Relaxed structures: Pm-3m SrTl(100) on I41/a BaWO4(001)

2 cells of SrTl(100) on 1 of BaWO4(001), with [01-1] along [100]; the film is strained by −1.7% and −1.7% in the plane and +1.7% along its normal. The learned potential PET-MAD placed the film on the substrate, for up to three pairs of terminations. DFT then relaxed up to 6 Å on each side of the interface, with the rest of the substrate held and the rest of the film rigid, and the same atoms of each slab alone.

The interface (6 Ba, 24 O, 6 Sr, 6 Tl and 6 W atoms), relaxed in r2SCAN+rVV10:
48
Lattice="5.609 0 0 0 5.609 0 0 0 43.2" pbc="T T F"
O 4.385 2.014 6.714
O 1.208 3.602 6.714
Ba 2.805 5.607 7.634
W 5.605 2.802 7.719
O 0.81 1.493 8.653
O 4.795 4.106 8.664
O 3.533 1.507 9.79
O 2.076 4.098 9.788
Ba 0.001 0 10.776
W 2.805 2.803 10.778
O 1.509 2.088 11.775
O 4.1 3.521 11.775
O 4.1 0.717 12.916
O 1.509 4.892 12.916
W 2.804 0 13.916
Ba 0 2.804 13.916
O 2.088 1.295 14.916
O 3.521 4.314 14.916
O 4.892 1.295 16.056
O 0.717 4.314 16.056
W 0 0 17.056
Ba 2.804 2.804 17.056
O 1.295 0.717 18.055
O 4.314 4.892 18.055
O 4.314 2.088 19.196
O 1.295 3.521 19.196
W 0.003 2.801 20.177
Ba 2.806 5.6 20.265
O 0.674 1.482 21.172
O 4.955 4.117 21.182
O 3.385 1.476 22.489
O 2.28 4.125 22.529
Ba 5.579 0.029 23.195
W 2.84 2.789 23.629
O 1.849 1.768 24.827
O 3.677 3.932 24.882
Sr 5.551 2.835 26.138
Sr 2.785 0.041 26.337
Tl 5.588 0.028 28.203
Tl 2.755 2.84 28.489
Sr 2.771 0.033 30.407
Sr 5.563 2.833 30.358
Tl 5.569 0.031 32.471
Tl 2.764 2.835 32.471
Sr 2.766 0.029 34.455
Sr 5.57 2.834 34.455
Tl 5.574 0.025 36.47
Tl 2.77 2.829 36.47

The strained slab of Pm-3m SrTl(100) alone (6 Sr and 6 Tl atoms), relaxed in r2SCAN+rVV10:
12
Lattice="5.609 0 0 0 5.609 0 0 0 24" pbc="T T F"
Sr 5.601 2.796 6.923
Sr 2.798 5.6 6.923
Tl 2.796 2.796 8.761
Tl 5.603 5.601 8.761
Sr 5.601 2.796 10.955
Sr 2.797 5.6 10.955
Tl 2.796 2.796 13.091
Tl 5.601 5.601 13.091
Sr 5.602 2.795 15.075
Sr 2.797 5.6 15.075
Tl 2.802 2.791 17.09
Tl 5.606 5.595 17.09

The interface (6 Ba, 24 O, 6 Sr, 6 Tl and 6 W atoms), relaxed in r2SCAN+rVV10:
48
Lattice="5.609 0 0 0 5.609 0 0 0 44.8" pbc="T T F"
O 4.385 2.014 7.284
O 1.208 3.602 7.284
Ba 2.805 5.607 8.204
W 5.605 2.802 8.289
O 0.81 1.493 9.223
O 4.795 4.106 9.234
O 3.533 1.507 10.36
O 2.076 4.098 10.358
Ba 0.001 0 11.346
W 2.805 2.803 11.347
O 1.509 2.088 12.345
O 4.1 3.521 12.345
O 4.1 0.717 13.485
O 1.509 4.892 13.485
W 2.804 0 14.485
Ba 0 2.804 14.485
O 2.088 1.295 15.485
O 3.521 4.314 15.485
O 4.892 1.295 16.625
O 0.717 4.314 16.625
W 0 0 17.625
Ba 2.804 2.804 17.625
O 1.295 0.717 18.625
O 4.314 4.892 18.625
O 4.314 2.088 19.765
O 1.295 3.521 19.765
Ba 2.804 0 20.741
W 0 2.805 20.766
O 0.736 1.52 21.767
O 4.875 4.09 21.767
O 3.601 1.494 22.836
O 2.01 4.117 22.841
W 2.807 2.805 23.772
Ba 0.001 0.002 23.929
O 1.577 2.048 24.799
O 4.04 3.558 24.797
Tl 1.483 1.201 27.363
Tl 4.165 4.381 27.363
Sr 4.246 1.46 29.326
Sr 1.402 4.123 29.326
Tl 1.441 1.284 31.372
Tl 4.207 4.298 31.372
Sr 4.226 1.389 33.479
Sr 1.422 4.194 33.479
Tl 1.421 1.391 35.634
Tl 4.226 4.196 35.634
Sr 4.226 1.385 37.521
Sr 1.421 4.19 37.521

The strained slab of Pm-3m SrTl(100) alone (6 Sr and 6 Tl atoms), relaxed in r2SCAN+rVV10:
12
Lattice="5.609 0 0 0 5.609 0 0 0 24" pbc="T T F"
Tl 1.429 1.556 6.907
Tl 4.229 4.029 6.905
Sr 4.23 1.315 8.912
Sr 1.424 4.275 8.91
Tl 1.426 1.516 10.89
Tl 4.228 4.075 10.891
Sr 4.228 1.393 13.031
Sr 1.424 4.197 13.031
Tl 1.423 1.395 15.186
Tl 4.228 4.199 15.186
Sr 4.227 1.389 17.073
Sr 1.423 4.193 17.073
